Relaxed surfaces of GaLiMg6O8 (Fm-3m)

Miller indices refer to the conventional cell with roughly a = 8.4 Å. A slab's termination, or an adsorbate's site, needn't be the most stable one. Unless it was free, the lattice is the bulk crystal's, which may come from another functional.

A (100) slab (3 Ga, 3 Li, 18 Mg and 24 O atoms), relaxed in r2SCAN with the first 16 atoms held:
48
Lattice="5.9218 0 0 0 5.9218 0 0 0 24.8691" pbc="T T F"
O 2.961 2.961 11.347
O 2.961 0 11.428
Mg 1.48 1.48 11.428
Mg 4.441 1.48 11.428
O 0 2.961 11.428
Mg 1.48 4.441 11.428
Mg 4.441 4.441 11.428
O 0 0 11.509
Ga 0 0 13.522
Mg 2.961 0 13.522
O 1.423 1.423 13.522
O 4.498 1.423 13.522
Mg 0 2.961 13.522
Li 2.961 2.961 13.522
O 1.423 4.498 13.522
O 4.498 4.498 13.522
O 0 0 7.152
O 2.961 0 7.222
O 0 2.961 7.222
Mg 1.453 1.453 7.27
Mg 4.469 1.453 7.27
O 2.961 2.961 7.281
Mg 1.453 4.469 7.27
Mg 4.469 4.469 7.27
Li 0 0 9.321
Mg 2.961 0 9.333
O 1.54 1.54 9.338
O 4.382 1.54 9.338
Mg 0 2.961 9.333
Ga 2.961 2.961 9.323
O 1.54 4.382 9.338
O 4.382 4.382 9.338
O 0 0 15.549
O 2.961 0 15.617
Mg 1.479 1.479 15.616
Mg 4.443 1.479 15.616
O 0 2.961 15.617
O 2.961 2.961 15.637
Mg 1.479 4.443 15.616
Mg 4.443 4.443 15.616
Ga 2.961 2.961 17.61
Li 0 0 17.703
Mg 2.961 0 17.716
O 1.567 1.567 17.729
O 4.355 1.567 17.729
Mg 0 2.961 17.716
O 1.567 4.355 17.729
O 4.355 4.355 17.729

A (110) slab (4 Ga, 4 Li, 24 Mg and 32 O atoms), relaxed in r2SCAN:
64
Lattice="5.9218 0 0 0 8.3747 0 0 0 26.1636" pbc="T T F"
O 1.466 0.026 7.091
O 4.456 0.026 7.091
Mg 1.426 1.847 7.381
Mg 4.496 1.847 7.381
Ga 0 7.699 7.9
O 2.961 2.519 8.227
O 0 2.531 8.393
Mg 2.961 8.028 8.423
O 0 6.136 8.736
O 2.961 6.181 8.788
Mg 2.961 4.339 8.885
Li 0 4.318 8.997
O 1.494 0.087 9.982
O 4.428 0.087 9.982
Mg 1.482 6.36 10.113
Mg 4.439 6.36 10.113
Mg 1.454 2.091 10.172
Mg 4.468 2.091 10.172
O 1.525 4.165 10.245
O 4.397 4.165 10.245
Li 2.961 0.041 11.43
Mg 0 0.023 11.463
O 0 2.114 11.579
O 2.961 2.205 11.576
O 2.961 6.212 11.641
O 0 6.318 11.607
Mg 0 4.225 11.677
Ga 2.961 4.224 11.686
O 1.421 0.024 13.1
O 4.501 0.024 13.1
Mg 1.481 2.122 13.088
Mg 4.441 2.122 13.088
O 1.54 4.211 13.063
O 4.382 4.211 13.063
Mg 1.48 6.31 13.076
Mg 4.442 6.31 13.076
Ga 0 0.037 14.478
Mg 2.961 0.037 14.487
O 0 2.025 14.522
O 2.961 2.13 14.557
O 2.961 6.302 14.585
O 0 6.392 14.587
Li 0 4.228 14.733
Mg 2.961 4.21 14.701
O 1.436 8.352 15.918
O 4.485 8.352 15.918
Mg 1.507 6.278 15.992
Mg 4.415 6.278 15.992
Mg 1.479 2.172 16.051
Mg 4.443 2.172 16.051
O 1.467 4.275 16.182
O 4.454 4.275 16.182
Li 2.961 0.13 17.167
Mg 0 0.152 17.279
O 2.961 1.949 17.428
O 0 1.994 17.375
Mg 0 3.841 17.741
O 2.961 6.718 17.771
O 0 6.706 17.937
Ga 2.961 3.512 18.264
Mg 1.535 6.034 18.783
Mg 4.387 6.034 18.783
O 1.495 4.214 19.073
O 4.427 4.214 19.073

A (210) slab (6 Ga, 6 Li, 36 Mg and 48 O atoms), relaxed in r2SCAN with the first 32 atoms held:
96
Lattice="8.3747 0 0 -4.1874 9.3632 0 0 0 24.7278" pbc="T T F"
O 4.187 0.972 10.905
O 0 0.9 11.05
Mg 2.094 0.936 10.977
Mg 6.281 0.936 10.977
O -2.013 5.618 10.977
Ga 0 5.618 10.977
O 2.013 5.618 10.977
Li 4.187 5.618 10.977
Mg 0 2.809 11.914
O 2.094 2.809 11.914
Mg 4.187 2.809 11.914
O 6.281 2.809 11.914
O 0 7.418 11.878
Mg -2.094 7.491 11.914
Mg 2.094 7.491 11.914
O 4.187 7.563 11.95
O 0 4.718 12.778
Ga 0 0 12.85
O 2.013 0 12.85
Li 4.187 0 12.85
O 6.362 0 12.85
O 4.187 4.646 12.922
Mg -2.094 4.682 12.85
Mg 2.094 4.682 12.85
O 0 1.8 13.75
Mg 2.094 1.873 13.786
O 4.187 1.945 13.823
Mg 6.281 1.873 13.786
O -2.094 6.554 13.786
Mg 0 6.554 13.786
O 2.094 6.554 13.786
Mg 4.187 6.554 13.786
O 0 3.005 7.16
O -2.354 7.648 7.203
O 2.354 7.648 7.203
O 4.187 2.894 7.28
Mg 2.021 2.996 7.304
Mg 6.354 2.996 7.304
Li 0 7.731 7.31
Ga 4.187 7.721 7.418
O 4.187 0.033 8.222
Mg 0 4.661 8.235
O 2.104 4.694 8.237
O 6.271 4.694 8.237
Mg -2.1 9.34 8.246
Mg 2.1 9.34 8.246
O 0 0.028 8.274
Mg 4.187 4.656 8.273
Li 0 1.855 8.858
O 2.182 1.861 9.005
Ga 4.187 1.858 8.968
O 6.193 1.861 9.005
Mg -2.096 6.544 9.003
Mg 2.096 6.544 9.003
O 4.187 6.568 9.017
O 0 6.547 9.066
O 4.187 3.649 10.031
O 0 3.837 10.109
Mg 2.1 3.751 10.068
Mg 6.275 3.751 10.068
O -2.092 8.416 10.061
Mg 0 8.433 10.066
O 2.092 8.416 10.061
Mg 4.187 8.441 10.103
O 4.187 8.472 14.635
Li 0 3.666 14.683
Ga 4.187 3.744 14.699
O 2.185 3.758 14.689
O 6.19 3.758 14.689
Mg -2.098 8.427 14.681
O 0 8.441 14.715
Mg 2.098 8.427 14.681
Mg 4.187 0.955 15.745
O 4.187 5.571 15.679
Mg 0 0.946 15.786
O 2.1 0.947 15.751
O 6.275 0.947 15.751
Mg -2.102 5.637 15.773
Mg 2.102 5.637 15.773
O 0 5.738 15.805
O 0 2.804 16.536
O 4.187 2.829 16.485
Mg 2.038 2.86 16.498
Mg 6.337 2.86 16.498
O -1.961 7.489 16.507
O 1.961 7.489 16.507
Ga 0 7.583 16.463
Li 4.187 7.562 16.467
Mg 0 4.518 17.434
O 2.106 4.544 17.537
Mg 4.187 4.544 17.456
O 6.268 4.544 17.537
Mg -2.195 9.142 17.458
Mg 2.195 9.142 17.458
O 0 9.161 17.534
O 4.187 9.207 17.529

A (311) slab (5 Ga, 5 Li, 30 Mg and 40 O atoms), relaxed in r2SCAN with the first 28 atoms held:
80
Lattice="5.9218 0 0 -2.9609 9.8202 0 0 0 26.9697" pbc="T T F"
Mg 1.48 0.446 11.603
Mg 4.441 0.446 11.603
Ga 0 5.356 11.603
Mg 2.961 5.356 11.603
O 0 1.785 12.234
O -1.423 6.644 12.21
O 1.423 6.644 12.21
O 2.961 1.751 12.307
Mg 1.48 3.125 12.866
Mg 4.441 3.125 12.866
Mg 0 8.035 12.866
Li 2.961 8.035 12.866
O 0 4.498 13.424
O 2.961 4.464 13.497
O -1.423 9.425 13.521
O 1.423 9.425 13.521
Mg 0 0.893 14.128
Ga 2.961 0.893 14.128
Mg -1.48 5.803 14.128
Mg 1.48 5.803 14.128
O 1.538 2.18 14.735
O 4.384 2.18 14.735
O 0 7.142 14.76
O 2.961 7.108 14.833
Li 0 3.571 15.391
Mg 2.961 3.571 15.391
Mg -1.48 8.481 15.391
Mg 1.48 8.481 15.391
O -1.513 6.235 7.18
O -0.021 1.204 7.303
Li -0.265 7.482 7.631
Mg 3.09 7.391 7.82
Mg 1.358 2.423 7.925
Mg 4.552 2.466 7.916
O 2.938 3.516 8.322
O 1.536 8.552 8.449
O 0.016 3.702 8.564
O -1.526 8.689 8.569
Mg -1.447 5.105 8.725
Ga -0.011 0.115 8.845
Mg 1.512 4.882 9.166
Mg 0.012 9.776 9.187
O 1.459 1.347 9.691
O 4.457 1.307 9.666
O 2.927 6.257 9.671
O 0.026 6.239 9.834
Li 2.985 2.708 10.257
Mg -1.502 7.611 10.346
Mg 1.503 7.612 10.316
Mg -0.023 2.723 10.376
O 0.007 8.941 11.03
O 2.951 8.956 10.99
O 1.443 4.068 11.053
O 4.498 4.067 11.077
O 2.944 0.024 16.001
O 1.517 4.961 16.05
O 0.015 0.004 16.081
O 4.378 4.957 16.109
Mg 1.453 1.343 16.637
Mg 4.428 1.311 16.585
Ga 2.969 6.245 16.608
Mg -0.017 6.254 16.639
O -1.497 7.548 17.316
O 1.532 7.498 17.277
O 2.901 2.644 17.359
O -0.007 2.681 17.405
Li 0.16 8.887 17.681
Mg 1.441 4.064 17.811
Mg 4.425 3.964 18.087
Mg 2.976 8.843 18.166
O 2.933 5.261 18.444
O 4.413 0.359 18.453
O 0.011 5.443 18.655
O 1.313 0.71 18.835
Ga -0.243 1.637 19.063
Mg 3.032 1.577 19.126
Mg -1.605 6.547 19.129
Mg 1.604 6.561 19.127
O 4.474 2.751 19.803
O 2.966 7.706 19.79
